Relaxed structures from a DFT study of a single Mo adatom on Mo(110) with Cr in a quarter of its top layer

They can include metastable forms and reference structures, such as a clean host or a free molecule. Learned potentials proposed many of the starting structures, and made any amorphous part.

A clean slab (Cr4Mo60, net moment 8.3 μB), relaxed in r2SCAN+rVV10 with the first 32 atoms held:
64
Lattice="10.8887 0 0 -3.6296 10.266 0 0 0 22.2" pbc="T T F"
Mo 0 0 2
Mo 2.722 0 2
Mo 5.444 0 2
Mo 8.166 0 2
Mo -0.907 2.567 2
Mo 1.815 2.567 2
Mo 4.537 2.567 2
Mo 7.259 2.567 2
Mo -1.815 5.133 2
Mo 0.907 5.133 2
Mo 3.63 5.133 2
Mo 6.352 5.133 2
Mo -2.722 7.699 2
Mo 0 7.699 2
Mo 2.722 7.699 2
Mo 5.444 7.699 2
Mo 0.907 1.283 4.223
Mo 3.63 1.283 4.223
Mo 6.352 1.283 4.223
Mo 9.074 1.283 4.223
Mo 0 3.85 4.223
Mo 2.722 3.85 4.223
Mo 5.444 3.85 4.223
Mo 8.166 3.85 4.223
Mo -0.907 6.416 4.223
Mo 1.815 6.416 4.223
Mo 4.537 6.416 4.223
Mo 7.259 6.416 4.223
Mo -1.815 8.983 4.223
Mo 0.907 8.983 4.223
Mo 3.63 8.983 4.223
Mo 6.352 8.983 4.223
Mo 1.822 2.577 6.429
Mo 7.267 2.577 6.429
Mo 3.622 5.122 6.429
Mo 9.066 5.122 6.429
Mo 0.008 7.71 6.429
Mo 5.452 7.71 6.429
Mo 1.807 10.255 6.429
Mo 7.251 10.255 6.429
Mo 2.695 0.019 6.474
Mo 8.139 0.019 6.474
Mo -0.88 2.547 6.474
Mo 4.564 2.547 6.474
Mo 0.88 5.152 6.474
Mo 6.324 5.152 6.474
Mo -2.695 7.68 6.474
Mo 2.75 7.68 6.474
Mo 2.722 3.85 8.543
Mo 8.166 3.85 8.543
Mo 0.907 8.983 8.543
Mo 6.352 8.983 8.543
Cr 0.907 1.283 8.567
Mo 3.63 1.283 8.589
Cr 6.352 1.283 8.567
Mo 9.074 1.283 8.589
Mo 0 3.85 8.589
Mo 5.444 3.85 8.589
Cr -0.907 6.416 8.567
Mo 1.815 6.416 8.589
Cr 4.537 6.416 8.567
Mo 7.259 6.416 8.589
Mo -1.815 8.983 8.589
Mo 3.63 8.983 8.589

A clean slab (Cr4Mo60, net moment 0.9 μB), relaxed in PBEsol with the first 32 atoms held:
64
Lattice="10.8412 0 0 -3.6138 10.2212 0 0 0 22.1032" pbc="T T F"
Mo 0 0 1.991
Mo 2.71 0 1.991
Mo 5.421 0 1.991
Mo 8.131 0 1.991
Mo -0.903 2.555 1.991
Mo 1.807 2.555 1.991
Mo 4.517 2.555 1.991
Mo 7.228 2.555 1.991
Mo -1.807 5.111 1.991
Mo 0.903 5.111 1.991
Mo 3.614 5.111 1.991
Mo 6.324 5.111 1.991
Mo -2.71 7.666 1.991
Mo 0 7.666 1.991
Mo 2.71 7.666 1.991
Mo 5.421 7.666 1.991
Mo 0.903 1.278 4.204
Mo 3.614 1.278 4.204
Mo 6.324 1.278 4.204
Mo 9.034 1.278 4.204
Mo 0 3.833 4.204
Mo 2.71 3.833 4.204
Mo 5.421 3.833 4.204
Mo 8.131 3.833 4.204
Mo -0.903 6.388 4.204
Mo 1.807 6.388 4.204
Mo 4.517 6.388 4.204
Mo 7.228 6.388 4.204
Mo -1.807 8.944 4.204
Mo 0.903 8.944 4.204
Mo 3.614 8.944 4.204
Mo 6.324 8.944 4.204
Mo 0.006 0.008 6.433
Mo 5.427 0.008 6.433
Mo 1.801 2.547 6.433
Mo 7.221 2.547 6.433
Mo 4.516 2.556 6.423
Mo 9.936 2.556 6.423
Mo -1.801 5.119 6.433
Mo 0.905 5.109 6.423
Mo 3.62 5.119 6.433
Mo 6.325 5.109 6.423
Mo -0.006 7.657 6.433
Mo 2.709 7.667 6.423
Mo 5.415 7.657 6.433
Mo 8.129 7.667 6.423
Mo -0.902 10.22 6.423
Mo 4.519 10.22 6.423
Cr 0.903 1.278 8.375
Cr 6.324 1.278 8.375
Cr -0.903 6.388 8.375
Cr 4.517 6.388 8.375
Mo 3.614 1.278 8.523
Mo 9.034 1.278 8.523
Mo 0 3.833 8.523
Mo 2.71 3.833 8.515
Mo 5.421 3.833 8.523
Mo 8.131 3.833 8.515
Mo 1.807 6.388 8.523
Mo 7.228 6.388 8.523
Mo -1.807 8.944 8.523
Mo 0.903 8.944 8.515
Mo 3.614 8.944 8.523
Mo 6.324 8.944 8.515

A clean slab (Cr4Mo60, net moment 0.8 μB), relaxed in PBEsol with the first 32 atoms held:
64
Lattice="10.8412 0 0 -3.6138 10.2212 0 0 0 22.1032" pbc="T T F"
Mo 0 0 1.991
Mo 2.71 0 1.991
Mo 5.421 0 1.991
Mo 8.131 0 1.991
Mo -0.903 2.555 1.991
Mo 1.807 2.555 1.991
Mo 4.517 2.555 1.991
Mo 7.228 2.555 1.991
Mo -1.807 5.111 1.991
Mo 0.903 5.111 1.991
Mo 3.614 5.111 1.991
Mo 6.324 5.111 1.991
Mo -2.71 7.666 1.991
Mo 0 7.666 1.991
Mo 2.71 7.666 1.991
Mo 5.421 7.666 1.991
Mo 0.903 1.278 4.204
Mo 3.614 1.278 4.204
Mo 6.324 1.278 4.204
Mo 9.034 1.278 4.204
Mo 0 3.833 4.204
Mo 2.71 3.833 4.204
Mo 5.421 3.833 4.204
Mo 8.131 3.833 4.204
Mo -0.903 6.388 4.204
Mo 1.807 6.388 4.204
Mo 4.517 6.388 4.204
Mo 7.228 6.388 4.204
Mo -1.807 8.944 4.204
Mo 0.903 8.944 4.204
Mo 3.614 8.944 4.204
Mo 6.324 8.944 4.204
Mo 0.006 0.008 6.433
Mo 5.427 0.008 6.433
Mo 1.801 2.547 6.433
Mo 7.221 2.547 6.433
Mo 4.516 2.556 6.423
Mo 9.936 2.556 6.423
Mo -1.801 5.119 6.433
Mo 0.905 5.109 6.423
Mo 3.62 5.119 6.433
Mo 6.325 5.109 6.423
Mo -0.006 7.657 6.433
Mo 2.709 7.667 6.423
Mo 5.415 7.657 6.433
Mo 8.129 7.667 6.423
Mo -0.902 10.22 6.423
Mo 4.519 10.22 6.423
Cr 0.903 1.278 8.375
Cr 6.324 1.278 8.375
Cr -0.903 6.388 8.375
Cr 4.517 6.388 8.375
Mo 3.614 1.278 8.523
Mo 9.034 1.278 8.523
Mo 0 3.833 8.523
Mo 2.71 3.833 8.515
Mo 5.421 3.833 8.523
Mo 8.131 3.833 8.515
Mo 1.807 6.388 8.523
Mo 7.228 6.388 8.523
Mo -1.807 8.944 8.523
Mo 0.903 8.944 8.515
Mo 3.614 8.944 8.523
Mo 6.324 8.944 8.515

A clean slab (Cr4Mo60, net moment 5.6 μB), relaxed in RPBE with the first 32 atoms held:
64
Lattice="10.9981 0 0 -3.666 10.3691 0 0 0 22.4231" pbc="T T F"
Mo 0 0 2.02
Mo 2.749 0 2.02
Mo 5.499 0 2.02
Mo 8.249 0 2.02
Mo -0.916 2.592 2.02
Mo 1.833 2.592 2.02
Mo 4.583 2.592 2.02
Mo 7.332 2.592 2.02
Mo -1.833 5.185 2.02
Mo 0.916 5.185 2.02
Mo 3.666 5.185 2.02
Mo 6.416 5.185 2.02
Mo -2.749 7.777 2.02
Mo 0 7.777 2.02
Mo 2.75 7.777 2.02
Mo 5.499 7.777 2.02
Mo 0.916 1.296 4.265
Mo 3.666 1.296 4.265
Mo 6.416 1.296 4.265
Mo 9.165 1.296 4.265
Mo 0 3.888 4.265
Mo 2.749 3.888 4.265
Mo 5.499 3.888 4.265
Mo 8.249 3.888 4.265
Mo -0.916 6.481 4.265
Mo 1.833 6.481 4.265
Mo 4.582 6.481 4.265
Mo 7.332 6.481 4.265
Mo -1.833 9.073 4.265
Mo 0.916 9.073 4.265
Mo 3.666 9.073 4.265
Mo 6.416 9.073 4.265
Mo 2.734 0.011 6.531
Mo 8.233 0.011 6.531
Mo -0.901 2.581 6.531
Mo 1.836 2.596 6.508
Mo 4.598 2.581 6.531
Mo 7.335 2.596 6.508
Mo 0.901 5.195 6.531
Mo 3.663 5.18 6.508
Mo 6.4 5.195 6.531
Mo 9.162 5.18 6.508
Mo -2.734 7.766 6.531
Mo 0.003 7.781 6.508
Mo 2.765 7.766 6.531
Mo 5.502 7.781 6.508
Mo 1.83 10.365 6.508
Mo 7.329 10.365 6.508
Cr 0.916 1.296 8.572
Cr 6.416 1.296 8.572
Mo 2.749 3.888 8.63
Mo 8.249 3.888 8.63
Cr -0.916 6.481 8.572
Cr 4.582 6.481 8.572
Mo 0.916 9.073 8.63
Mo 6.416 9.073 8.63
Mo 3.666 1.296 8.656
Mo 9.165 1.296 8.656
Mo 0 3.888 8.656
Mo 5.499 3.888 8.656
Mo 1.833 6.481 8.656
Mo 7.332 6.481 8.656
Mo -1.833 9.073 8.656
Mo 3.666 9.073 8.656
